Relaxed surfaces of GeSeSc2 (I41/amd)

Miller indices refer to the conventional cell with roughly a = 5.5 Å, c = 11.0 Å. A slab's termination, or an adsorbate's site, needn't be the most stable one. Unless it was free, the lattice is the bulk crystal's, which may come from another functional.

A (001) slab (6 Ge, 12 Sc and 6 Se atoms), relaxed in r2SCAN+rVV10:
24
Lattice="5.468 0 0 0 5.468 0 0 0 28.7409" pbc="T T F"
Se 2.734 0 7.405
Ge 0 2.734 7.396
Sc 0 0 7.587
Sc 2.734 2.734 7.628
Sc 0 2.734 10.169
Se 0 0 10.26
Sc 2.734 0 10.281
Ge 2.734 2.734 10.27
Ge 2.734 0 12.978
Se 0 2.734 12.983
Sc 2.734 2.734 12.95
Sc 0 0 13.072
Sc 2.734 0 15.669
Ge 0 0 15.763
Sc 0 2.734 15.79
Se 2.734 2.734 15.757
Sc 0 0 18.46
Se 2.734 0 18.481
Ge 0 2.734 18.471
Sc 2.734 2.734 18.572
Sc 0 2.734 21.113
Sc 2.734 0 21.154
Se 0 0 21.336
Ge 2.734 2.734 21.345

A (100) slab (8 Ge, 16 Sc and 8 Se atoms), relaxed in r2SCAN+rVV10:
32
Lattice="5.468 0 0 0 10.9905 0 0 0 23.102" pbc="T T F"
Se 0 5.521 7.31
Se 2.734 8.217 7.31
Ge 0 0.009 7.361
Ge 2.734 2.738 7.361
Sc 2.734 0.025 7.537
Sc 0 2.723 7.537
Sc 2.734 5.416 7.609
Sc 0 8.322 7.609
Sc 2.734 2.8 10.142
Sc 0 5.547 10.143
Sc 2.734 8.191 10.143
Sc 0 10.938 10.142
Se 0 2.751 10.215
Ge 2.734 5.498 10.228
Ge 0 8.24 10.228
Se 2.734 10.987 10.215
Ge 0 0.003 12.874
Ge 2.734 2.744 12.874
Se 0 5.492 12.887
Se 2.734 8.246 12.887
Sc 2.734 0.052 12.959
Sc 0 2.695 12.959
Sc 2.734 5.443 12.96
Sc 0 8.295 12.96
Sc 2.734 2.826 15.493
Sc 0 10.912 15.493
Sc 0 5.52 15.565
Sc 2.734 8.218 15.565
Ge 2.734 5.504 15.741
Ge 0 8.234 15.741
Se 2.734 0.026 15.792
Se 0 2.722 15.792

A (101) slab (6 Ge, 12 Sc and 6 Se atoms), relaxed in r2SCAN+rVV10:
24
Lattice="5.468 0 0 -2.734 6.1378 0 0 0 28.3628" pbc="T T F"
Se 0 1.363 7.323
Sc 2.734 1.396 7.678
Ge 2.734 3.756 8.644
Sc 0 3.637 8.784
Sc 0 0.01 9.778
Ge 0 6.129 9.875
Sc 2.734 2.441 11.098
Se 0 2.477 11.164
Se 2.734 4.961 12.312
Sc 0 4.992 12.382
Sc 0 1.292 13.613
Ge 2.734 1.271 13.563
Ge 0 3.722 14.8
Sc 2.734 3.701 14.75
Sc 2.734 0.001 15.981
Se 0 0.032 16.051
Se 2.734 2.516 17.199
Sc 0 2.552 17.265
Ge 0 5.002 18.488
Sc 2.734 4.983 18.585
Sc 2.734 1.356 19.579
Ge 0 1.237 19.719
Sc 0 3.597 20.685
Se 2.734 3.629 21.04
